Relaxed point defects in Sc2GeO5 (C2/c)

Each is one defect in a periodic cell, named by the atoms that it adds and removes. Nearby atoms may have rearranged, and its site needn't be the most stable one. Unless it was free, the lattice is the bulk crystal's, which may come from another functional.

Sr in place of one Sc atom (Ge12O60Sc23Sr, atomic moments summing to 0.9 μB), loosely relaxed in r2SCAN:
96
Lattice="0 10.491 0 -0.6483 0 10.6351 10.9181 0 0.0017" pbc="T T T"
Ge 7.268 1.134 0.451
O 5.768 2.038 0.473
Ge 1.787 6.417 0.456
O 0.275 7.32 0.547
Sc 3.733 1.576 0.647
Sc 9.128 6.748 0.599
Sc 5.28 6.722 0.71
Sc 10.767 1.506 0.785
O 1.791 2.138 0.779
O 7.2 7.37 0.759
O 8.719 1.891 1.082
O 3.254 7.167 1.066
O 1.614 4.825 1.186
O 5.538 4.763 1.191
O 8.891 4.754 1.161
O 3.464 10.023 1.195
O 7.092 10.027 1.199
O 0.007 9.979 1.329
O 3.838 2.849 2.288
O 9.228 7.853 2.333
O -0.14 2.641 2.524
Sc 1.784 3.373 2.581
Ge 5.316 3.747 2.637
O 5.291 7.742 2.641
Sc 7.213 8.542 2.58
Ge 10.732 8.738 2.571
Sc 8.844 3.324 2.7
Sc 3.38 8.568 2.69
O 6.783 2.814 2.93
O 1.35 7.963 2.947
O 1.656 4.816 4.117
O 5.086 4.762 4.084
O 9 4.812 4.09
O 7.146 10.003 4.091
O 3.462 10.064 4.084
O 2.077 2.122 4.22
O 7.31 7.159 4.225
O 10.312 9.473 4.171
Sr -0.048 1.239 4.544
O 8.767 2.209 4.489
O 3.379 7.415 4.523
Sc 6.9 1.579 4.635
Sc 5.284 6.734 4.568
Sc 1.469 6.811 4.687
Ge 3.405 1.183 4.824
O 4.899 2.079 4.807
Ge 8.735 6.368 4.846
O 10.291 7.25 4.868
Ge 1.499 4.126 5.772
O 5.424 8.484 5.811
Ge 6.943 9.366 5.76
O -0.006 3.26 5.948
Sc 8.887 3.665 5.958
Sc 3.396 8.983 5.984
O 6.914 3.15 6.137
Sc 4.996 3.795 6.066
O 1.446 8.386 6.141
Sc 10.405 8.947 6.251
O 8.359 8.557 6.423
O 3.151 0.531 6.485
O 6.769 0.466 6.504
O 2.96 3.439 6.469
O 1.327 5.74 6.523
O 8.587 5.729 6.509
O 5.195 5.783 6.516
O -0.291 0.329 6.786
O 8.943 2.414 7.669
O 3.49 7.721 7.664
Sc 6.9 1.937 7.904
Sc 1.469 7.183 7.943
Sc 3.048 1.963 8.021
O 4.978 2.761 7.971
Ge 4.962 6.784 7.964
Sc 8.465 7.148 8.036
O 10.42 7.923 8.046
Ge 10.409 1.512 8.075
O 1 2.406 8.325
O 6.449 7.686 8.287
O 3.2 0.474 9.408
O 6.806 0.482 9.42
O 8.672 5.67 9.393
O 1.326 5.756 9.432
O 4.731 5.758 9.394
O 10.179 0.516 9.534
O 7.011 3.35 9.519
O 1.532 8.625 9.554
O 3.049 3.147 9.823
O 8.486 8.362 9.83
Sc 4.981 3.778 9.875
Sc -0.514 9.028 9.908
Sc 1.095 3.707 9.971
Sc 6.534 8.954 9.955
O 9.982 3.195 10.102
Ge 8.472 4.078 10.15
O 4.5 8.469 10.111
Ge 3.002 9.381 10.161

Sr in place of one Sc atom (Ge12O60Sc23Sr, charge +2, atomic moments summing to 0.9 μB), loosely relaxed in r2SCAN:
96
Lattice="0 10.491 0 -0.6483 0 10.6351 10.9181 0 0.0017" pbc="T T T"
Ge 1.847 6.817 0.28
Ge 7.291 1.121 0.438
O 5.767 1.993 0.394
O 0.252 7.45 0.534
Sc 3.715 1.55 0.681
Sc 9.183 6.796 0.678
Sc 10.81 1.56 0.817
O 1.808 2.291 0.798
Sc 5.355 6.677 0.76
O 7.247 7.37 0.791
O 8.733 1.962 0.979
O 5.572 4.691 1.196
O 8.941 4.761 1.197
O 3.317 7.08 1.175
O 0.019 10.049 1.211
O 3.458 9.993 1.248
O 7.105 10.032 1.206
O 1.497 5.304 1.56
O 3.993 2.636 2.345
O 9.277 8.034 2.363
Ge 5.382 3.658 2.627
O 0.743 5.612 2.647
Sc 7.24 8.554 2.618
Ge 10.731 9.005 2.639
O 10.68 2.372 2.686
Sc 8.835 3.277 2.693
O 5.332 7.682 2.681
Sc 3.439 8.541 2.76
O 6.839 2.729 2.951
O 1.36 8.216 3.034
Sr 1.907 3.418 3.086
O 5.025 4.673 4.059
O 8.936 4.788 4.07
O 10.398 9.928 4.127
O 7.107 9.965 4.137
O 7.339 7.14 4.249
O 3.764 9.893 4.199
O 1.838 1.456 4.352
Sc -0.203 1.39 4.519
O 3.344 7.234 4.523
O 8.798 2.1 4.551
Sc 5.324 6.652 4.568
Sc 6.859 1.499 4.65
Sc 1.359 6.914 4.659
Ge 3.4 0.968 4.921
O 4.818 1.996 4.857
Ge 8.786 6.365 4.852
O 10.288 7.273 4.86
O 0.023 3.337 5.501
Ge 6.925 9.323 5.802
Sc 8.809 3.692 5.899
O 5.467 8.341 5.891
Sc 4.976 3.737 6.04
Sc 3.47 8.835 6.019
O 6.889 3.11 6.096
O 1.445 8.322 6.121
Sc 10.396 9.035 6.074
O 2.92 3.264 6.365
O 6.727 0.434 6.533
O 1.314 5.606 6.503
O 5.169 5.702 6.54
O 8.617 5.717 6.52
O 8.401 8.618 6.455
O 3.249 0.342 6.609
O -0.206 0.54 6.551
Ge 1.288 3.848 6.558
O 8.974 2.505 7.634
O 3.458 7.615 7.708
Ge 10.407 1.561 7.949
Sc 6.927 1.922 7.907
Sc 1.428 7.155 7.894
Sc 3.195 1.836 8.028
O 4.999 2.7 7.959
O 0.927 2.766 8.045
Ge 4.98 6.719 7.986
Sc 8.506 7.163 8.036
O -0.441 8.036 8.002
O 6.463 7.627 8.319
O 3.029 0.394 9.426
O 6.869 0.472 9.406
O -0.472 0.623 9.421
O 4.719 5.726 9.435
O 8.732 5.734 9.449
O 7.033 3.421 9.459
O 1.304 5.702 9.531
O 1.565 8.388 9.747
O 3.033 3.087 9.755
O 8.495 8.406 9.813
Sc 5.001 3.752 9.872
Sc -0.57 9.105 9.876
Sc 1.117 3.686 9.993
Sc 6.547 8.942 9.967
O 10.025 3.274 10.132
O 4.515 8.432 10.144
Ge 8.48 4.128 10.162
Ge 3.025 9.327 10.24

Sr in place of one Sc atom (Ge12O60Sc23Sr, charge -1), relaxed in r2SCAN:
96
Lattice="0 10.491 0 -0.6483 0 10.6351 10.9181 0 0.0017" pbc="T T T"
Ge 7.23 1.111 0.504
Sc 3.694 1.587 0.641
O 5.773 2.073 0.589
Ge 1.805 6.474 0.58
O 0.284 7.357 0.553
Sc 5.296 6.716 0.744
Sc 9.182 6.806 0.665
Sc 10.752 1.467 0.766
O 7.228 7.356 0.793
O 1.749 2.067 0.872
O 3.289 7.246 1.112
O 8.678 1.8 1.206
O 5.493 4.749 1.226
O 8.841 4.778 1.222
O 0.069 9.966 1.198
O 3.496 10.018 1.207
O 7.008 9.99 1.204
O 1.576 4.922 1.345
O 3.8 2.815 2.358
O 9.266 8.044 2.353
Sc 1.754 3.323 2.566
Sc 7.227 8.538 2.611
Ge -0.141 8.939 2.623
O 10.739 2.502 2.679
Sc 8.815 3.293 2.717
Ge 5.285 3.72 2.662
O 5.313 7.726 2.671
Sc 3.397 8.582 2.72
O 6.776 2.832 3.013
O 1.344 8.025 2.964
O 5.061 4.738 4.107
O 8.995 4.762 4.119
O 3.553 10.05 4.093
O 7.129 10.004 4.11
O 10.55 9.967 4.056
O 1.874 1.894 4.236
O 1.687 4.761 4.151
O 7.341 7.089 4.206
O 8.822 2.109 4.522
O 3.377 7.364 4.517
Sc -0.165 1.46 4.551
Sc 5.301 6.7 4.571
Sc 6.871 1.56 4.667
Sc 1.429 6.78 4.663
Ge 3.338 1.144 4.84
O 4.836 2.053 4.816
O 10.302 7.248 4.788
Ge 8.795 6.352 4.858
O -0.018 3.204 5.82
Ge 1.485 4.115 5.805
O 5.445 8.445 5.803
Ge 6.939 9.358 5.776
Sc 8.868 3.67 5.977
Sc 3.416 8.942 5.953
Sc 10.416 8.983 6.009
O 6.913 3.12 6.113
Sc 4.976 3.77 6.081
O 1.449 8.397 6.066
O 8.379 8.55 6.373
O 6.757 0.45 6.537
O 10.494 0.445 6.451
O 3.19 0.459 6.495
O 2.942 3.384 6.459
O 8.617 5.714 6.531
O 5.204 5.755 6.539
O 1.272 5.704 6.586
O 3.513 7.714 7.639
O 8.959 2.433 7.653
Ge 10.388 1.41 7.935
Sc 6.91 1.936 7.937
O 5.011 2.747 7.944
Sc 1.464 7.294 7.922
Sc 3.089 1.866 8.039
Ge 4.972 6.77 7.982
Sc 8.511 7.177 8.032
O 10.416 8.026 7.952
O 1.059 2.105 8.11
O 6.467 7.678 8.281
O 10.093 0.471 9.407
O 4.756 5.746 9.415
O 8.725 5.685 9.441
O 1.544 8.833 9.444
O 3.401 0.45 9.451
O 6.793 0.49 9.461
O 6.965 3.37 9.529
O 1.488 6.121 9.511
Sr 0.957 3.884 9.657
O 3.121 3.037 9.795
O 8.489 8.351 9.833
Sc 4.95 3.754 9.894
Sc -0.489 9.034 9.877
Sc 6.537 8.934 9.972
O 4.511 8.409 10.105
O 9.768 3.072 10.179
Ge 8.394 4.115 10.201
Ge 3.043 9.377 10.178

Cu in place of one Sc atom (CuGe12O60Sc23, charge -2), relaxed in r2SCAN:
96
Lattice="0 10.491 0 -0.6483 0 10.6351 10.9181 0 0.0017" pbc="T T T"
Ge 7.273 1.125 0.485
Ge 1.772 6.268 0.498
O 0.302 7.272 0.482
Sc 3.682 1.621 0.639
O 5.794 2.051 0.571
Sc 10.829 1.518 0.717
Sc 5.269 6.712 0.733
Sc 9.193 6.773 0.655
O 7.221 7.353 0.797
O 1.787 1.911 1.048
O 8.731 1.838 1.143
O 3.233 7.133 1.058
O 8.938 4.745 1.189
O 5.554 4.761 1.24
O 0.021 9.966 1.2
O 3.511 9.983 1.211
O 7.067 10.006 1.209
O 1.494 4.902 1.498
O 3.83 2.832 2.371
O 9.263 8.026 2.354
Sc 1.763 3.298 2.583
Sc 7.218 8.532 2.597
Ge 10.743 8.968 2.648
O 10.727 2.496 2.707
Sc 8.842 3.296 2.701
Ge 5.311 3.729 2.664
O 5.288 7.72 2.655
Sc 3.35 8.545 2.684
O 6.793 2.819 3.003
O 1.313 8.063 2.976
O 5.097 4.743 4.115
O 8.972 4.776 4.113
O 3.528 10.02 4.108
O 7.118 10.002 4.109
O 10.512 9.982 4.092
O 1.697 4.739 4.196
O 7.329 7.116 4.219
O 1.872 1.872 4.272
O 8.816 2.116 4.543
O 3.36 7.356 4.514
Sc -0.162 1.479 4.574
Sc 5.284 6.714 4.569
Sc 1.41 6.763 4.639
Sc 6.87 1.562 4.667
O 4.832 2.036 4.829
O 10.287 7.274 4.807
Ge 3.333 1.12 4.872
Ge 8.788 6.368 4.853
O -0.038 3.214 5.833
O 5.432 8.45 5.812
Ge 6.929 9.363 5.78
Ge 1.468 4.122 5.856
Sc 8.859 3.683 5.984
Sc 3.389 8.94 5.971
O 6.902 3.126 6.115
Sc 4.969 3.771 6.079
O 1.44 8.381 6.095
Sc 10.429 9.016 6.056
O 8.381 8.59 6.395
O -0.333 0.488 6.529
O 3.179 0.472 6.54
O 6.744 0.459 6.533
O 2.946 3.384 6.455
O 1.257 5.747 6.536
O 8.594 5.728 6.522
O 5.202 5.758 6.538
O 8.928 2.427 7.656
O 3.493 7.687 7.652
Sc 6.897 1.947 7.945
Sc 1.44 7.219 7.946
Ge 10.404 1.501 7.998
O 5.005 2.777 7.969
Ge 4.971 6.769 7.984
Sc 8.507 7.18 8.036
O 10.417 8.014 7.969
Sc 3.043 1.974 8.098
O 1.02 2.311 8.207
O 6.458 7.693 8.276
Cu 1.031 4.004 9.078
O 3.285 0.462 9.44
O 6.792 0.477 9.445
O 10.155 0.47 9.417
O 8.636 5.695 9.418
O 1.379 5.826 9.431
O 4.766 5.752 9.42
O 1.554 8.705 9.486
O 7.033 3.339 9.56
O 8.491 8.352 9.839
O 3.111 3.089 9.855
Sc 4.964 3.753 9.917
Sc -0.482 9.006 9.912
Sc 6.545 8.928 9.983
O 9.998 3.161 10.095
O 4.512 8.431 10.106
Ge 8.527 4.078 10.155
Ge 3.027 9.375 10.175

Cu in place of one Sc atom (CuGe12O60Sc23, atomic moments summing to 1.9 μB), relaxed in r2SCAN:
96
Lattice="0 10.491 0 -0.6483 0 10.6351 10.9181 0 0.0017" pbc="T T T"
Ge 1.811 6.28 0.383
Ge 7.253 1.13 0.46
O 5.758 2.048 0.494
O 0.327 7.226 0.485
Sc 3.737 1.552 0.648
Sc 10.733 1.452 0.736
Sc 9.193 6.793 0.663
O 1.763 2.061 0.773
Sc 5.289 6.714 0.751
O 7.229 7.364 0.801
O 8.711 1.883 1.09
O 1.615 4.668 1.107
O 3.231 7.045 1.103
O 5.524 4.737 1.225
O 8.965 4.753 1.196
O 0.054 9.972 1.227
O 3.464 9.994 1.183
O 7.062 10.031 1.21
O 3.81 2.791 2.345
O 9.27 8.048 2.35
Sc 1.764 3.277 2.601
Sc 7.219 8.551 2.608
O -0.161 2.464 2.657
Sc 8.834 3.309 2.709
Ge 5.291 3.717 2.663
O 5.288 7.731 2.652
Sc 3.353 8.54 2.69
Ge 10.742 8.976 2.685
O 6.783 2.808 2.97
O 1.316 8.071 2.976
O 5.065 4.739 4.101
O 1.648 4.756 4.078
O 8.999 4.789 4.108
O 3.528 10.023 4.103
O 7.12 10.012 4.119
O 10.521 9.998 4.124
O 1.879 1.873 4.218
O 7.334 7.131 4.225
O 8.825 2.134 4.532
O 3.361 7.37 4.517
Sc -0.164 1.481 4.596
Sc 5.291 6.723 4.571
Sc 1.404 6.815 4.649
Sc 6.87 1.562 4.663
O 4.833 2.049 4.809
Ge 8.8 6.385 4.846
O 10.287 7.317 4.815
Ge 3.341 1.125 4.851
O -0.022 3.212 5.835
Ge 1.472 4.124 5.761
O 5.434 8.455 5.826
Ge 6.929 9.374 5.791
Sc 8.857 3.703 5.987
Sc 3.394 8.943 5.979
O 6.898 3.136 6.123
Sc 4.967 3.785 6.065
O 1.442 8.375 6.119
Sc 10.438 9.048 6.095
O 2.925 3.371 6.398
O 8.392 8.636 6.426
O 3.143 0.501 6.525
O 6.728 0.479 6.529
O 1.281 5.722 6.481
O 8.607 5.743 6.515
O 5.195 5.761 6.533
O -0.235 0.544 6.583
O 8.938 2.455 7.678
O 3.483 7.684 7.663
Sc 6.891 1.956 7.935
Sc 1.438 7.145 7.918
Ge -0.483 1.571 8.03
Sc 3.017 1.979 8.038
O 4.953 2.784 7.995
Ge 4.975 6.779 7.975
Sc 8.507 7.193 8.027
O -0.481 8.003 7.981
O 6.461 7.694 8.288
O 0.997 2.509 8.358
O 3.204 0.471 9.412
O 6.797 0.486 9.43
O 10.209 0.495 9.431
O 1.34 5.626 9.365
O 8.662 5.717 9.42
O 4.756 5.764 9.419
O 1.566 8.575 9.537
O 7.025 3.379 9.553
O 3.005 3.149 9.877
Sc 4.964 3.798 9.898
O 8.51 8.368 9.85
Sc -0.472 8.997 9.905
Cu 1.08 3.586 10.049
Sc 6.552 8.931 9.982
O 10.011 3.189 10.118
O 4.509 8.444 10.13
Ge 3.015 9.363 10.144
Ge 8.511 4.118 10.155

Cu in place of one Sc atom (CuGe12O60Sc23, charge +2, atomic moments summing to 1.8 μB), loosely relaxed in r2SCAN:
96
Lattice="0 10.491 0 -0.6483 0 10.6351 10.9181 0 0.0017" pbc="T T T"
Ge 1.869 6.708 0.317
Ge 7.263 1.124 0.476
O 5.741 2.005 0.48
O 0.274 7.377 0.527
Sc 3.73 1.517 0.676
Sc 9.191 6.804 0.676
Sc 10.736 1.498 0.761
O 1.769 2.167 0.777
Sc 5.348 6.683 0.792
O 7.252 7.369 0.81
O 8.712 1.91 1.087
O 5.474 4.691 1.242
O 8.964 4.764 1.192
O 1.473 5.027 1.225
O 3.323 7.091 1.186
O 0.048 10.013 1.21
O 3.472 9.985 1.244
O 7.07 10.026 1.218
O 3.78 2.707 2.379
O 9.282 8.05 2.37
O -0.132 2.409 2.646
Cu 1.82 2.798 2.647
O 1.565 4.803 2.591
Sc 7.238 8.564 2.632
Sc 8.811 3.323 2.697
Ge 5.238 3.69 2.697
O 5.325 7.712 2.7
Ge -0.157 8.981 2.651
Sc 3.415 8.535 2.762
O 6.757 2.809 2.967
O 1.335 8.071 2.993
O 5.009 4.724 4.124
O 8.942 4.817 4.073
O 3.562 10.003 4.149
O 7.11 10.01 4.131
O 10.531 9.983 4.111
O 1.877 1.843 4.31
O 7.342 7.173 4.272
Sc -0.181 1.482 4.533
O 8.809 2.141 4.498
O 3.358 7.314 4.548
Sc 5.319 6.697 4.603
Sc 6.858 1.547 4.651
Sc 1.403 6.84 4.67
O 4.831 2.05 4.839
O 10.312 7.29 4.84
Ge 3.364 1.103 4.885
Ge 8.801 6.398 4.852
O -0.056 3.326 5.624
Ge 6.932 9.367 5.798
Sc 8.793 3.728 5.922
O 5.442 8.435 5.862
Sc 3.434 8.913 6.001
O 6.881 3.133 6.116
Sc 4.965 3.784 6.073
O 1.447 8.312 6.104
Sc 10.428 9.055 6.057
O 8.413 8.653 6.438
O 6.736 0.473 6.536
O -0.187 0.571 6.533
O 2.943 3.306 6.469
O 1.318 5.609 6.49
O 8.621 5.749 6.52
O 3.167 0.448 6.553
Ge 1.294 3.852 6.557
O 5.178 5.748 6.569
O 8.953 2.498 7.636
O 3.463 7.671 7.702
Ge 10.412 1.584 7.945
Sc 6.919 1.938 7.932
Sc 1.436 7.161 7.897
O 4.998 2.722 8.008
Ge 4.969 6.763 8.014
Sc 8.507 7.201 8.029
O -0.438 8.051 7.989
Sc 3.182 1.872 8.063
O 0.932 2.773 8.075
O 6.462 7.671 8.312
O 3.056 0.383 9.429
O 6.854 0.491 9.444
O -0.501 0.592 9.395
O 8.71 5.739 9.43
O 7.021 3.392 9.536
O 1.313 5.706 9.467
O 4.733 5.741 9.452
O 1.57 8.373 9.749
O 3.014 3.08 9.82
O 8.508 8.407 9.83
Sc 4.98 3.77 9.922
Sc -0.53 9.068 9.881
Sc 6.55 8.944 9.987
O 9.991 3.217 10.104
Sc 1.091 3.712 10.067
O 4.523 8.421 10.148
Ge 8.487 4.141 10.151
Ge 3.023 9.303 10.237

Cu in place of one Sc atom (CuGe12O60Sc23, charge -4), loosely relaxed in r2SCAN:
96
Lattice="0 10.491 0 -0.6483 0 10.6351 10.9181 0 0.0017" pbc="T T T"
Ge 1.783 6.278 0.496
O 0.317 7.283 0.536
Ge 7.245 1.166 0.568
Sc 3.651 1.599 0.639
O 5.752 2.073 0.628
Sc 10.787 1.544 0.721
Sc 5.294 6.705 0.694
Sc 9.165 6.812 0.691
O 7.216 7.374 0.774
O 1.754 1.911 1.046
O 3.245 7.165 1.009
O 8.716 1.883 1.194
O 8.935 4.773 1.211
O 0.035 9.985 1.207
O 3.497 9.979 1.211
O 7.081 10.028 1.237
O 5.564 4.75 1.265
O 1.572 4.904 1.51
O 3.817 2.798 2.368
O 9.252 8.073 2.381
Sc 1.77 3.282 2.595
O 5.278 7.734 2.64
Ge -0.15 8.957 2.637
O 10.723 2.523 2.726
Ge 5.314 3.685 2.656
Sc 3.379 8.53 2.694
Sc 7.181 8.559 2.678
Sc 8.838 3.356 2.755
O 6.802 2.795 3.023
O 1.338 8.054 2.969
O 5.044 4.688 4.093
O 7.296 6.924 4.054
O 3.524 9.983 4.118
O 10.568 9.988 4.078
O 1.704 4.692 4.21
O 9.01 4.806 4.178
O 1.87 1.817 4.266
O 7.101 9.931 4.273
O 3.377 7.324 4.495
Sc -0.174 1.481 4.576
O 8.817 2.119 4.552
Sc 1.445 6.725 4.628
Sc 5.296 6.655 4.608
Sc 6.882 1.478 4.683
O 10.373 7.195 4.733
O 4.835 1.975 4.819
Ge 3.331 1.07 4.891
Ge 8.774 6.458 4.905
O 5.463 8.396 5.8
O -0.042 3.187 5.856
Ge 1.462 4.095 5.876
Sc 8.839 3.72 5.987
O 8.511 8.323 5.978
Sc 3.452 8.854 6.006
Sc 10.482 8.978 5.992
O 6.897 3.152 6.12
Sc 4.949 3.751 6.054
O 1.466 8.342 6.076
Ge 6.971 9.302 6.1
O 2.922 3.296 6.434
O -0.373 0.458 6.53
O 6.793 0.539 6.541
O 1.276 5.721 6.545
O 5.034 5.686 6.48
O 3.184 0.418 6.559
O 8.585 5.748 6.558
O 8.931 2.454 7.674
O 3.493 7.634 7.665
Sc 1.502 7.219 7.941
O 7.107 8.871 7.915
Ge 10.381 1.485 7.989
Sc 6.89 1.999 7.966
O 4.979 2.761 7.982
Ge 5.148 6.753 8.049
Sc 8.491 7.327 8.003
O 10.409 8.074 7.955
Sc 3.044 1.941 8.101
O 1.005 2.279 8.223
Cu 1.041 3.988 9.071
O 3.276 0.445 9.448
O 10.134 0.479 9.429
O 1.299 5.824 9.422
O 8.62 5.773 9.428
O 6.79 0.599 9.516
O 4.514 5.688 9.487
O 1.558 8.703 9.49
O 6.996 3.437 9.559
O 3.06 3.051 9.855
Sc 4.905 3.781 9.925
O 8.532 8.35 9.94
Sc -0.472 9.008 9.934
Sc 6.594 9.015 9.897
O 9.955 3.199 10.127
O 4.566 8.482 10.11
Ge 8.501 4.154 10.153
Ge 3.043 9.348 10.182

Cu in place of one Sc atom (CuGe12O60Sc23, charge -3, atomic moments summing to 0.8 μB), loosely relaxed in r2SCAN:
96
Lattice="0 10.491 0 -0.6483 0 10.6351 10.9181 0 0.0017" pbc="T T T"
Ge 1.785 6.282 0.487
O 0.312 7.279 0.492
Ge 7.262 1.172 0.567
Sc 3.671 1.608 0.631
O 5.775 2.089 0.609
Sc 10.812 1.555 0.715
Sc 5.301 6.717 0.714
Sc 9.172 6.822 0.684
O 7.222 7.397 0.781
O 1.778 1.922 1.039
O 3.25 7.171 0.996
O 8.736 1.885 1.184
O 8.934 4.787 1.223
O 0.045 9.994 1.199
O 3.513 9.98 1.19
O 5.558 4.755 1.263
O 7.059 10.05 1.271
O 1.574 4.921 1.514
O 3.835 2.786 2.38
O 9.247 8.094 2.361
Sc 1.782 3.294 2.587
O 5.278 7.735 2.638
Ge -0.159 8.978 2.633
O 10.736 2.524 2.723
Ge 5.332 3.673 2.655
Sc 3.356 8.534 2.67
Sc 7.19 8.579 2.698
Sc 8.844 3.336 2.754
O 1.315 8.049 2.949
O 6.809 2.764 3.033
O 5.074 4.679 4.102
O 7.299 6.972 4.11
O 3.485 10.003 4.085
O 10.564 9.999 4.078
O 1.695 4.702 4.204
O 8.997 4.787 4.177
O 1.883 1.866 4.277
O 7.095 9.914 4.301
O 3.341 7.317 4.466
Sc -0.154 1.491 4.575
O 8.829 2.107 4.561
Sc 1.406 6.727 4.61
Sc 5.27 6.665 4.552
Sc 6.901 1.453 4.72
O 10.319 7.232 4.746
Ge 3.337 1.09 4.873
O 4.86 1.964 4.855
Ge 8.768 6.415 4.905
O 5.38 8.41 5.726
O -0.03 3.19 5.867
Ge 1.475 4.1 5.87
Sc 3.385 8.888 5.947
Sc 8.855 3.698 5.997
Sc 10.453 9.005 5.993
O 6.915 3.104 6.137
Sc 4.982 3.747 6.064
O 1.431 8.344 6.059
O 8.477 8.397 6.137
Ge 6.898 9.246 6.096
O 3.165 0.432 6.538
O -0.353 0.474 6.528
O 2.951 3.347 6.451
O 1.258 5.727 6.534
O 5.13 5.722 6.486
O 6.827 0.447 6.63
O 8.594 5.737 6.567
O 3.461 7.659 7.63
O 8.949 2.458 7.69
Sc 1.451 7.219 7.929
Ge 10.408 1.498 7.987
Sc 6.914 1.98 7.986
O 5.006 2.764 7.986
Ge 5.037 6.802 7.976
Sc 8.524 7.284 8.031
O 10.416 8.067 7.964
O 6.738 8.455 7.952
Sc 3.061 1.95 8.093
O 1.033 2.285 8.228
Cu 1.072 3.989 9.084
O 3.312 0.454 9.437
O 10.147 0.495 9.425
O 4.677 5.74 9.449
O 1.345 5.826 9.417
O 8.576 5.764 9.432
O 6.817 0.558 9.525
O 1.564 8.717 9.468
O 7.02 3.399 9.579
O 3.09 3.078 9.848
Sc 4.941 3.778 9.916
O 8.523 8.381 9.892
Sc -0.461 9.03 9.929
Sc 6.582 9.014 9.972
O 9.983 3.227 10.142
O 4.561 8.453 10.075
Ge 8.509 4.144 10.177
Ge 3.051 9.357 10.159

Cu in place of one Sc atom (CuGe12O60Sc23, charge +1, atomic moments summing to 0.9 μB), loosely relaxed in r2SCAN:
96
Lattice="0 10.491 0 -0.6483 0 10.6351 10.9181 0 0.0017" pbc="T T T"
Ge 1.831 6.281 0.326
Ge 7.245 1.139 0.452
O 5.738 2.049 0.463
O 0.335 7.191 0.492
Sc 3.744 1.516 0.671
Sc 9.194 6.795 0.671
Sc 10.712 1.417 0.773
O 1.757 2.017 0.792
Sc 5.298 6.713 0.758
O 7.233 7.367 0.804
O 1.661 4.596 0.983
O 8.708 1.916 1.056
O 3.229 6.991 1.127
O 5.522 4.727 1.219
O 8.979 4.748 1.197
O 0.048 9.959 1.241
O 3.463 9.982 1.179
O 7.068 10.046 1.212
O 3.808 2.784 2.34
O 9.269 8.047 2.356
Sc 1.769 3.261 2.61
Sc 7.219 8.559 2.614
O -0.162 2.461 2.658
Sc 8.829 3.318 2.72
Ge 5.291 3.713 2.664
O 5.289 7.731 2.65
Sc 3.354 8.532 2.694
Ge 10.736 8.972 2.709
O 6.784 2.798 2.956
O 1.317 8.078 2.977
O 5.064 4.737 4.098
O 1.634 4.753 4.052
O 9.01 4.794 4.116
O 3.535 10.026 4.095
O 7.124 10.017 4.124
O 10.519 10.009 4.138
O 1.881 1.877 4.211
O 7.337 7.134 4.222
O 8.83 2.144 4.543
O 3.365 7.372 4.515
Sc -0.163 1.487 4.608
Sc 5.297 6.725 4.571
Sc 1.406 6.826 4.641
Sc 6.87 1.561 4.665
Ge 3.348 1.127 4.839
O 4.834 2.058 4.805
Ge 8.804 6.396 4.847
O 10.288 7.332 4.815
Ge 1.475 4.134 5.747
O 5.438 8.453 5.828
Ge 6.93 9.377 5.794
O -0.012 3.208 5.871
Sc 8.85 3.717 5.996
Sc 3.403 8.945 5.97
O 6.892 3.142 6.133
Sc 4.963 3.796 6.056
O 1.445 8.388 6.112
Sc 10.437 9.054 6.101
O 2.916 3.368 6.397
O 8.395 8.646 6.435
O 3.144 0.507 6.515
O 6.725 0.484 6.53
O 1.292 5.732 6.458
O 5.189 5.764 6.535
O 8.609 5.753 6.515
O -0.207 0.563 6.612
O 8.928 2.469 7.705
O 3.488 7.703 7.666
Sc 6.879 1.954 7.933
Sc 1.445 7.164 7.887
Sc 3.029 1.964 8.015
O 4.93 2.782 8.015
Ge 4.975 6.787 7.974
Sc 8.51 7.197 8.026
O -0.476 8.019 7.984
Ge 10.408 1.569 8.054
O 6.465 7.692 8.295
O 0.97 2.575 8.386
O 1.34 5.63 9.312
O 3.163 0.47 9.407
O 6.803 0.49 9.427
O 8.685 5.717 9.421
O 4.746 5.766 9.417
O 10.23 0.499 9.455
O 7.021 3.399 9.55
O 1.571 8.525 9.571
O 2.933 3.147 9.883
Sc 4.966 3.816 9.899
O 8.519 8.366 9.859
Sc -0.468 8.981 9.914
Cu 1.044 3.55 10.022
Sc 6.558 8.93 9.984
O 10.038 3.187 10.128
O 4.512 8.447 10.139
Ge 3.014 9.353 10.136
Ge 8.511 4.129 10.155
